Relaxed structures from a DFT study of CH2CNH adsorbed on Si-terminated IrSi(011) (axes b < a < c)

They can include metastable forms and reference structures, such as a clean host or a free molecule. Learned potentials proposed many of the starting structures, and made any amorphous part.

A slab (C2H3Ir48NSi48), relaxed in rev-vdW-DF2 with the first 48 atoms held:
102
Lattice="13.176 0 0 -5.5698 11.9409 0 0 0 22.5" pbc="T T F"
Si 6.923 2.416 6
Si -0.296 2.818 6
Si 2.237 5.401 6
Si 8.194 5.803 6
Si -2.449 8.386 6
Si 3.507 8.788 6
Si 6.04 11.371 6
Si -1.179 11.774 6
Ir 0.398 0.6 6.788
Ir 4.62 2.107 6.788
Ir 8.888 3.585 6.788
Ir -0.066 5.092 6.788
Ir 4.201 6.571 6.788
Ir 8.423 8.078 6.788
Ir -0.485 9.556 6.788
Ir 3.737 11.063 6.788
Ir 6.696 0.194 7.05
Ir 10.963 1.672 7.05
Ir 2.009 3.179 7.05
Ir 6.277 4.657 7.05
Ir -2.677 6.164 7.05
Ir 1.59 7.643 7.05
Ir 5.812 9.15 7.05
Ir -3.096 10.628 7.05
Si 2.703 0.961 7.837
Si 8.66 1.364 7.837
Si 11.193 3.947 7.837
Si 3.973 4.349 7.837
Si 6.506 6.932 7.837
Si -0.713 7.334 7.837
Si 1.82 9.917 7.837
Si 7.777 10.319 7.837
Si 12.434 0.724 8.916
Si 5.215 1.126 8.916
Si 7.747 3.709 8.916
Si 0.528 4.111 8.916
Si 3.061 6.694 8.916
Si 9.018 7.096 8.916
Si -1.625 9.68 8.916
Si 4.331 10.082 8.916
Ir 10.131 0.415 9.704
Ir 1.222 1.894 9.704
Ir 5.444 3.401 9.704
Ir 9.712 4.879 9.704
Ir 0.758 6.386 9.704
Ir 5.025 7.864 9.704
Ir -3.929 9.371 9.704
Ir 0.339 10.849 9.704
Ir 7.515 1.495 9.911
Ir 2.833 4.485 9.909
Ir 7.113 5.958 9.906
Ir -1.855 7.477 9.907
Ir 2.423 8.943 9.911
Ir 6.638 10.46 9.911
Ir -2.26 11.931 9.911
Ir -1.373 2.974 9.957
Si 3.505 2.27 10.742
Si 9.505 2.659 10.689
Si -1.202 5.287 10.707
Si 4.811 5.635 10.731
Si 7.319 8.237 10.729
Si 0.131 8.62 10.744
Si 2.619 11.227 10.736
Si -4.553 11.602 10.731
Si 0.117 2.111 11.858
Si 6.107 2.462 11.875
Si 8.61 5.096 11.893
Si 1.45 5.473 11.881
Si 3.891 8.082 11.877
Si -3.242 8.443 11.882
Si -0.791 11.075 11.885
Si 5.213 11.439 11.894
Ir 6.286 4.81 12.548
Ir 6.829 0.252 12.593
Ir 10.987 1.816 12.632
Ir 2.148 3.257 12.591
Ir -2.546 6.226 12.591
Ir 1.59 7.798 12.597
Ir 5.953 9.22 12.557
Ir -3.098 10.785 12.582
Ir 8.359 2.847 12.683
Ir -0.516 4.297 12.691
Ir 4.179 1.328 12.803
Ir 3.684 5.846 12.801
Ir 7.989 7.291 12.791
Ir -1.012 8.83 12.796
Ir 3.294 10.269 12.767
Ir 7.479 11.815 12.787
Si 1.847 1.036 13.413
Si 4.405 3.612 13.408
Si -0.298 6.566 13.404
Si 5.66 7.006 13.399
Si 8.2 9.573 13.403
Si 0.958 9.99 13.422
Si 9.03 0.599 13.516
Si 10.309 4.042 13.594
C 10.709 1.908 14.653
N 9.805 1.028 15.102
C 10.947 3.183 15.315
H -1.18 3.511 15.346
H 9.411 1.13 16.043
H 10.424 3.339 16.271

A slab (C2H3Ir48NSi48), relaxed in rev-vdW-DF2 with the first 48 atoms held:
102
Lattice="13.176 0 0 -5.5698 11.9409 0 0 0 22.5" pbc="T T F"
Si 6.923 2.416 6
Si -0.296 2.818 6
Si 2.237 5.401 6
Si 8.194 5.803 6
Si -2.449 8.386 6
Si 3.507 8.788 6
Si 6.04 11.371 6
Si -1.179 11.774 6
Ir 0.398 0.6 6.788
Ir 4.62 2.107 6.788
Ir 8.888 3.585 6.788
Ir -0.066 5.092 6.788
Ir 4.201 6.571 6.788
Ir 8.423 8.078 6.788
Ir -0.485 9.556 6.788
Ir 3.737 11.063 6.788
Ir 6.696 0.194 7.05
Ir 10.963 1.672 7.05
Ir 2.009 3.179 7.05
Ir 6.277 4.657 7.05
Ir -2.677 6.164 7.05
Ir 1.59 7.643 7.05
Ir 5.812 9.15 7.05
Ir -3.096 10.628 7.05
Si 2.703 0.961 7.837
Si 8.66 1.364 7.837
Si 11.193 3.947 7.837
Si 3.973 4.349 7.837
Si 6.506 6.932 7.837
Si -0.713 7.334 7.837
Si 1.82 9.917 7.837
Si 7.777 10.319 7.837
Si 12.434 0.724 8.916
Si 5.215 1.126 8.916
Si 7.747 3.709 8.916
Si 0.528 4.111 8.916
Si 3.061 6.694 8.916
Si 9.018 7.096 8.916
Si -1.625 9.68 8.916
Si 4.331 10.082 8.916
Ir 10.131 0.415 9.704
Ir 1.222 1.894 9.704
Ir 5.444 3.401 9.704
Ir 9.712 4.879 9.704
Ir 0.758 6.386 9.704
Ir 5.025 7.864 9.704
Ir -3.929 9.371 9.704
Ir 0.339 10.849 9.704
Ir 7.522 1.504 9.905
Ir -1.374 2.976 9.915
Ir 7.118 5.958 9.91
Ir -1.849 7.475 9.911
Ir 2.425 8.941 9.909
Ir 6.639 10.456 9.91
Ir -2.266 11.914 9.904
Ir 2.836 4.492 9.95
Si 3.52 2.269 10.685
Si 9.5 2.652 10.734
Si -1.18 5.259 10.729
Si 4.857 5.622 10.717
Si 7.314 8.243 10.745
Si 0.134 8.614 10.744
Si 2.631 11.222 10.73
Si -4.548 11.597 10.743
Si 0.121 2.091 11.898
Si 6.108 2.499 11.893
Si 8.583 5.114 11.883
Si 1.423 5.483 11.857
Si 3.911 8.114 11.881
Si -3.243 8.453 11.889
Si -0.794 11.054 11.876
Si 5.245 11.429 11.879
Ir 6.825 0.272 12.544
Ir 10.971 1.833 12.569
Ir 2.126 3.271 12.608
Ir 6.282 4.812 12.614
Ir -2.533 6.236 12.58
Ir 1.607 7.805 12.59
Ir 5.954 9.223 12.602
Ir -3.097 10.778 12.605
Ir 4.163 1.31 12.685
Ir 3.671 5.837 12.705
Ir 8.359 2.864 12.796
Ir -0.504 4.312 12.78
Ir 7.989 7.3 12.796
Ir -1 8.828 12.809
Ir 3.299 10.295 12.801
Ir 7.475 11.808 12.771
Si 9.084 0.633 13.398
Si 10.338 4.022 13.403
Si -0.282 6.59 13.412
Si 5.636 6.993 13.41
Si 8.21 9.573 13.423
Si 0.971 10.002 13.41
Si 4.42 3.609 13.523
Si 1.865 0.984 13.574
C 2.307 3.061 14.64
N 3.488 3.479 15.112
H 0.436 2.147 15.198
C 1.524 2.017 15.27
H 3.776 3.203 16.057
H 1.853 1.645 16.25

A slab (C2H3Ir48NSi48), relaxed in rev-vdW-DF2 with the first 48 atoms held:
102
Lattice="13.176 0 0 -5.5698 11.9409 0 0 0 22.5" pbc="T T F"
Si 6.923 2.416 6
Si -0.296 2.818 6
Si 2.237 5.401 6
Si 8.194 5.803 6
Si -2.449 8.386 6
Si 3.507 8.788 6
Si 6.04 11.371 6
Si -1.179 11.774 6
Ir 0.398 0.6 6.788
Ir 4.62 2.107 6.788
Ir 8.888 3.585 6.788
Ir -0.066 5.092 6.788
Ir 4.201 6.571 6.788
Ir 8.423 8.078 6.788
Ir -0.485 9.556 6.788
Ir 3.737 11.063 6.788
Ir 6.696 0.194 7.05
Ir 10.963 1.672 7.05
Ir 2.009 3.179 7.05
Ir 6.277 4.657 7.05
Ir -2.677 6.164 7.05
Ir 1.59 7.643 7.05
Ir 5.812 9.15 7.05
Ir -3.096 10.628 7.05
Si 2.703 0.961 7.837
Si 8.66 1.364 7.837
Si 11.193 3.947 7.837
Si 3.973 4.349 7.837
Si 6.506 6.932 7.837
Si -0.713 7.334 7.837
Si 1.82 9.917 7.837
Si 7.777 10.319 7.837
Si 12.434 0.724 8.916
Si 5.215 1.126 8.916
Si 7.747 3.709 8.916
Si 0.528 4.111 8.916
Si 3.061 6.694 8.916
Si 9.018 7.096 8.916
Si -1.625 9.68 8.916
Si 4.331 10.082 8.916
Ir 10.131 0.415 9.704
Ir 1.222 1.894 9.704
Ir 5.444 3.401 9.704
Ir 9.712 4.879 9.704
Ir 0.758 6.386 9.704
Ir 5.025 7.864 9.704
Ir -3.929 9.371 9.704
Ir 0.339 10.849 9.704
Ir 7.527 1.507 9.913
Ir -1.369 2.993 9.929
Ir 7.115 5.958 9.913
Ir -1.849 7.468 9.906
Ir 2.427 8.95 9.916
Ir 6.638 10.456 9.91
Ir -2.259 11.928 9.909
Ir 2.838 4.487 9.961
Si 3.515 2.269 10.723
Si 9.51 2.65 10.746
Si 4.838 5.637 10.737
Si 7.315 8.242 10.742
Si 0.127 8.624 10.742
Si 2.626 11.23 10.741
Si -4.544 11.604 10.719
Si -1.157 5.247 10.775
Si 0.118 2.126 11.871
Si 6.135 2.504 11.88
Si 8.606 5.112 11.885
Si 1.436 5.499 11.874
Si 3.911 8.113 11.883
Si -3.237 8.453 11.877
Si -0.781 11.108 11.876
Si 5.237 11.444 11.872
Ir 6.841 0.3 12.58
Ir 10.988 1.839 12.584
Ir 6.302 4.827 12.601
Ir -2.51 6.24 12.568
Ir 1.603 7.829 12.597
Ir 5.964 9.233 12.592
Ir -3.091 10.785 12.583
Ir 2.097 3.306 12.678
Ir 7.475 11.81 12.732
Ir 4.155 1.344 12.774
Ir 8.382 2.875 12.812
Ir 3.688 5.857 12.775
Ir 8.004 7.301 12.793
Ir -1.004 8.873 12.808
Ir 3.307 10.305 12.804
Ir -0.482 4.343 13.053
Si 9.102 0.642 13.426
Si 4.432 3.608 13.418
Si 10.358 4.027 13.448
Si -0.3 6.676 13.39
Si 5.657 7.02 13.405
Si 8.215 9.588 13.417
Si 0.976 10.031 13.412
Si 1.87 0.962 13.531
C 1.338 3.1 14.557
N 1.409 1.847 15.028
C 0.513 4.138 15.087
H 1.022 5.096 15.236
H 0.886 1.57 15.866
H -0.147 3.867 15.923

A slab (C2H3Ir48NSi48), relaxed in rev-vdW-DF2 with the first 48 atoms held:
102
Lattice="13.176 0 0 -5.5698 11.9409 0 0 0 22.5" pbc="T T F"
Si 6.923 2.416 6
Si -0.296 2.818 6
Si 2.237 5.401 6
Si 8.194 5.803 6
Si -2.449 8.386 6
Si 3.507 8.788 6
Si 6.04 11.371 6
Si -1.179 11.774 6
Ir 0.398 0.6 6.788
Ir 4.62 2.107 6.788
Ir 8.888 3.585 6.788
Ir -0.066 5.092 6.788
Ir 4.201 6.571 6.788
Ir 8.423 8.078 6.788
Ir -0.485 9.556 6.788
Ir 3.737 11.063 6.788
Ir 6.696 0.194 7.05
Ir 10.963 1.672 7.05
Ir 2.009 3.179 7.05
Ir 6.277 4.657 7.05
Ir -2.677 6.164 7.05
Ir 1.59 7.643 7.05
Ir 5.812 9.15 7.05
Ir -3.096 10.628 7.05
Si 2.703 0.961 7.837
Si 8.66 1.364 7.837
Si 11.193 3.947 7.837
Si 3.973 4.349 7.837
Si 6.506 6.932 7.837
Si -0.713 7.334 7.837
Si 1.82 9.917 7.837
Si 7.777 10.319 7.837
Si 12.434 0.724 8.916
Si 5.215 1.126 8.916
Si 7.747 3.709 8.916
Si 0.528 4.111 8.916
Si 3.061 6.694 8.916
Si 9.018 7.096 8.916
Si -1.625 9.68 8.916
Si 4.331 10.082 8.916
Ir 10.131 0.415 9.704
Ir 1.222 1.894 9.704
Ir 5.444 3.401 9.704
Ir 9.712 4.879 9.704
Ir 0.758 6.386 9.704
Ir 5.025 7.864 9.704
Ir -3.929 9.371 9.704
Ir 0.339 10.849 9.704
Ir 7.518 1.497 9.91
Ir -1.38 2.969 9.909
Ir 7.136 5.965 9.876
Ir -1.855 7.471 9.908
Ir 2.426 8.939 9.905
Ir 6.638 10.455 9.902
Ir -2.264 11.929 9.912
Ir 2.853 4.527 9.982
Si 4.872 5.649 10.639
Si 3.517 2.253 10.743
Si 9.501 2.643 10.721
Si -1.197 5.252 10.724
Si 7.314 8.238 10.727
Si 0.125 8.621 10.726
Si 2.627 11.217 10.722
Si -4.558 11.596 10.736
Si 0.055 2.069 11.884
Si 6.082 2.429 11.904
Si 8.564 5.069 11.865
Si 1.336 5.391 11.863
Si 3.898 8.013 11.908
Si -3.267 8.426 11.883
Si -0.812 11.051 11.882
Si 5.224 11.392 11.875
Ir 6.228 4.775 12.414
Ir 2.101 3.164 12.517
Ir 1.559 7.749 12.539
Ir 5.937 9.172 12.54
Ir 6.822 0.224 12.564
Ir 10.931 1.792 12.569
Ir -2.567 6.207 12.571
Ir -3.116 10.759 12.578
Ir 3.556 5.688 12.673
Ir 4.168 1.298 12.815
Ir 8.328 2.825 12.76
Ir -0.554 4.267 12.776
Ir 7.968 7.247 12.77
Ir -1.03 8.802 12.781
Ir 3.286 10.226 12.765
Ir 7.448 11.771 12.781
Si 9.065 0.576 13.399
Si 1.812 1.002 13.428
Si 10.291 3.99 13.412
Si -0.325 6.558 13.413
Si 8.171 9.53 13.407
Si 0.956 9.947 13.386
Si 4.365 3.56 13.536
Si 5.682 6.922 13.493
C 4.011 5.698 14.676
N 4.208 4.453 15.134
C 4.67 6.856 15.228
H 4.102 7.793 15.167
H 4.663 4.317 16.043
H 5.223 6.737 16.171

A slab (C2H3Ir48NSi48), relaxed in rev-vdW-DF2 with the first 48 atoms held:
102
Lattice="13.176 0 0 -5.5698 11.9409 0 0 0 22.5" pbc="T T F"
Si 6.923 2.416 6
Si -0.296 2.818 6
Si 2.237 5.401 6
Si 8.194 5.803 6
Si -2.449 8.386 6
Si 3.507 8.788 6
Si 6.04 11.371 6
Si -1.179 11.774 6
Ir 0.398 0.6 6.788
Ir 4.62 2.107 6.788
Ir 8.888 3.585 6.788
Ir -0.066 5.092 6.788
Ir 4.201 6.571 6.788
Ir 8.423 8.078 6.788
Ir -0.485 9.556 6.788
Ir 3.737 11.063 6.788
Ir 6.696 0.194 7.05
Ir 10.963 1.672 7.05
Ir 2.009 3.179 7.05
Ir 6.277 4.657 7.05
Ir -2.677 6.164 7.05
Ir 1.59 7.643 7.05
Ir 5.812 9.15 7.05
Ir -3.096 10.628 7.05
Si 2.703 0.961 7.837
Si 8.66 1.364 7.837
Si 11.193 3.947 7.837
Si 3.973 4.349 7.837
Si 6.506 6.932 7.837
Si -0.713 7.334 7.837
Si 1.82 9.917 7.837
Si 7.777 10.319 7.837
Si 12.434 0.724 8.916
Si 5.215 1.126 8.916
Si 7.747 3.709 8.916
Si 0.528 4.111 8.916
Si 3.061 6.694 8.916
Si 9.018 7.096 8.916
Si -1.625 9.68 8.916
Si 4.331 10.082 8.916
Ir 10.131 0.415 9.704
Ir 1.222 1.894 9.704
Ir 5.444 3.401 9.704
Ir 9.712 4.879 9.704
Ir 0.758 6.386 9.704
Ir 5.025 7.864 9.704
Ir -3.929 9.371 9.704
Ir 0.339 10.849 9.704
Ir 7.525 1.502 9.899
Ir -1.378 2.98 9.918
Ir 2.83 4.488 9.91
Ir 7.114 5.96 9.913
Ir 2.444 8.95 9.902
Ir 6.64 10.456 9.903
Ir -1.823 7.517 9.995
Ir -2.278 11.918 9.992
Si 3.501 2.291 10.727
Si 9.505 2.647 10.736
Si 4.816 5.633 10.733
Si 7.298 8.238 10.721
Si 0.195 8.632 10.695
Si 2.637 11.229 10.732
Si -1.19 5.26 10.757
Si -4.575 11.604 10.762
Si 0.095 2.134 11.878
Si 6.119 2.471 11.872
Si 8.584 5.097 11.888
Si 1.417 5.465 11.881
Si 3.86 8.07 11.875
Si -3.332 8.439 11.862
Si -0.792 11.05 11.857
Si 5.246 11.445 11.879
Ir 6.832 0.25 12.525
Ir 5.904 9.214 12.543
Ir 10.969 1.825 12.588
Ir 2.146 3.26 12.583
Ir 6.271 4.81 12.577
Ir -2.579 6.209 12.627
Ir 1.547 7.811 12.564
Ir -1.137 8.738 12.72
Ir 4.176 1.313 12.754
Ir 8.35 2.837 12.783
Ir -0.509 4.312 12.804
Ir 3.655 5.832 12.781
Ir 7.941 7.293 12.796
Ir 3.296 10.267 12.789
Ir 7.491 11.828 12.828
Ir -3.059 10.742 12.858
Si 9.069 0.607 13.408
Si 1.845 1.077 13.429
Si 4.404 3.586 13.408
Si 10.315 4.006 13.419
Si 5.612 6.999 13.412
Si 8.098 9.576 13.371
Si -0.283 6.581 13.455
Si 1.025 9.974 13.491
C -1.203 9.669 14.507
C -2.515 10.101 14.931
N -0.031 10.116 14.958
H -3.167 9.262 15.209
H 0.012 10.78 15.738
H -2.538 10.902 15.684
